Relaxed surfaces of Co4As3Sb9 (R-3)

Miller indices refer to the conventional cell with roughly a = 12.5 Å, c = 15.3 Å. A slab's termination, or an adsorbate's site, needn't be the most stable one. Unless it was free, the lattice is the bulk crystal's, which may come from another functional.

A (10-11) slab (6 As, 8 Co and 18 Sb atoms), relaxed in RPBE with the first 12 atoms held:
32
Lattice="8.9823 0 0 0.0382 8.9822 0 0 0 23.2803" pbc="T T F"
Sb 3.105 4.524 10.163
Sb 6.006 4.532 10.153
As 0.064 6.019 10.213
Sb 0.043 3.069 10.323
Sb 5.989 1.355 11.643
As 3.04 1.465 11.634
As 6.057 7.593 11.647
Sb 3.107 7.703 11.637
Sb 0.072 5.989 12.957
As 0.051 3.04 13.067
Sb 3.091 4.526 13.127
Sb 5.992 4.534 13.118
Sb 2.612 5.962 7.013
Sb 2.51 3.01 7.05
Sb 4.554 1.526 8.433
Sb 4.601 7.463 8.466
Sb 1.254 0.034 9.112
As 7.594 0.041 9.052
Co 2.307 2.216 9.537
Co 6.778 2.155 9.473
Co 2.233 6.785 9.453
Co 6.849 6.915 9.61
Co 2.248 2.143 13.67
Co 6.79 6.842 13.744
Co 6.864 2.273 13.827
Co 2.319 6.903 13.807
As 1.465 0.035 14.229
Sb 7.805 0.042 14.169
Sb 4.495 1.595 14.814
Sb 4.543 7.532 14.847
Sb 6.587 6.048 16.23
Sb 6.484 3.096 16.267

A (10-11) slab (6 As, 8 Co and 18 Sb atoms), relaxed in RPBE with the first 18 atoms held:
32
Lattice="8.9823 0 0 0.0382 8.9822 0 0 0 23.2803" pbc="T T F"
Sb 2.51 3.01 5.8
Sb 2.612 5.962 5.763
Sb 4.554 1.526 7.183
Sb 4.601 7.463 7.216
As 7.594 0.041 7.802
Sb 1.254 0.034 7.862
Co 6.778 2.155 8.223
Co 2.233 6.785 8.203
Co 2.307 2.216 8.287
Co 6.849 6.915 8.36
Sb 3.105 4.524 8.913
Sb 6.006 4.532 8.903
As 0.064 6.019 8.963
Sb 0.043 3.069 9.073
Sb 5.989 1.355 10.393
As 3.04 1.465 10.384
As 6.057 7.593 10.397
Sb 3.107 7.703 10.387
Sb 0.103 5.931 11.775
As 0.086 3.059 11.871
Sb 6.016 4.523 11.864
Sb 3.097 4.522 11.998
Co 2.271 2.134 12.442
Co 6.809 6.83 12.494
Co 6.889 2.265 12.579
Co 2.34 6.903 12.58
Sb 7.821 0.03 12.899
As 1.484 0.03 12.985
Sb 4.524 1.587 13.572
Sb 4.57 7.526 13.601
Sb 6.516 3.087 15.019
Sb 6.609 6.036 14.983

A (10-11) slab with H added as an adsorbate (6 As, 8 Co, 1 H and 18 Sb atoms), relaxed in RPBE with the first 18 atoms held:
33
Lattice="8.9823 0 0 0.0382 8.9822 0 0 0 23.2803" pbc="T T F"
Sb 2.51 3.01 5.8
Sb 2.612 5.962 5.763
Sb 4.554 1.526 7.183
Sb 4.601 7.463 7.216
As 7.594 0.041 7.802
Sb 1.254 0.034 7.862
Co 6.778 2.155 8.223
Co 2.233 6.785 8.203
Co 2.307 2.216 8.287
Co 6.849 6.915 8.36
Sb 3.105 4.524 8.913
Sb 6.006 4.532 8.903
As 0.064 6.019 8.963
Sb 0.043 3.069 9.073
Sb 5.989 1.355 10.393
As 3.04 1.465 10.384
As 6.057 7.593 10.397
Sb 3.107 7.703 10.387
Sb 0.086 5.942 11.785
As 0.078 3.057 11.88
Sb 5.995 4.524 11.868
Sb 3.075 4.515 11.984
Co 2.256 2.127 12.451
Co 6.793 6.832 12.493
Co 6.868 2.27 12.59
Co 2.292 6.878 12.647
As 1.457 0.025 12.921
Sb 7.782 0.033 12.949
Sb 4.497 1.575 13.601
Sb 4.549 7.496 13.638
H 1.766 6.269 13.919
Sb 6.49 3.1 15.021
Sb 6.6 6.057 15.007

A (10-11) slab with H added as an adsorbate (6 As, 8 Co, 1 H and 18 Sb atoms), relaxed in RPBE with the first 18 atoms held:
33
Lattice="8.9823 0 0 0.0382 8.9822 0 0 0 23.2803" pbc="T T F"
Sb 2.51 3.01 5.8
Sb 2.612 5.962 5.763
Sb 4.554 1.526 7.183
Sb 4.601 7.463 7.216
As 7.594 0.041 7.802
Sb 1.254 0.034 7.862
Co 6.778 2.155 8.223
Co 2.233 6.785 8.203
Co 2.307 2.216 8.287
Co 6.849 6.915 8.36
Sb 3.105 4.524 8.913
Sb 6.006 4.532 8.903
As 0.064 6.019 8.963
Sb 0.043 3.069 9.073
Sb 5.989 1.355 10.393
As 3.04 1.465 10.384
As 6.057 7.593 10.397
Sb 3.107 7.703 10.387
As 0.101 3.059 11.834
Sb 5.993 4.526 11.84
Sb 0.092 5.935 11.775
Sb 3.089 4.525 11.986
Co 2.259 2.137 12.44
Co 6.789 6.803 12.512
Co 6.894 2.29 12.646
Co 2.327 6.899 12.576
Sb 7.857 8.98 12.878
As 1.452 0.031 12.969
Sb 4.509 1.575 13.526
Sb 4.547 7.506 13.606
H 7.754 2.848 13.837
Sb 6.592 6.055 15
Sb 6.286 3.11 15.193

A (10-11) slab with H added as an adsorbate (6 As, 8 Co, 1 H and 18 Sb atoms), relaxed in RPBE with the first 18 atoms held:
33
Lattice="8.9823 0 0 0.0382 8.9822 0 0 0 23.2803" pbc="T T F"
Sb 2.51 3.01 5.8
Sb 2.612 5.962 5.763
Sb 4.554 1.526 7.183
Sb 4.601 7.463 7.216
As 7.594 0.041 7.802
Sb 1.254 0.034 7.862
Co 6.778 2.155 8.223
Co 2.233 6.785 8.203
Co 2.307 2.216 8.287
Co 6.849 6.915 8.36
Sb 3.105 4.524 8.913
Sb 6.006 4.532 8.903
As 0.064 6.019 8.963
Sb 0.043 3.069 9.073
Sb 5.989 1.355 10.393
As 3.04 1.465 10.384
As 6.057 7.593 10.397
Sb 3.107 7.703 10.387
Sb 0.123 5.943 11.766
As 0.106 3.061 11.865
Sb 6.048 4.527 11.858
Sb 3.136 4.529 11.97
Co 2.296 2.177 12.457
Co 6.837 6.838 12.495
Co 6.917 2.266 12.581
Co 2.363 6.882 12.592
Sb 7.78 0.034 12.977
As 1.498 0.046 13.17
Sb 4.539 1.607 13.58
Sb 4.587 7.522 13.605
H 1.456 0.094 14.719
Sb 6.557 3.098 15.026
Sb 6.627 6.034 14.996
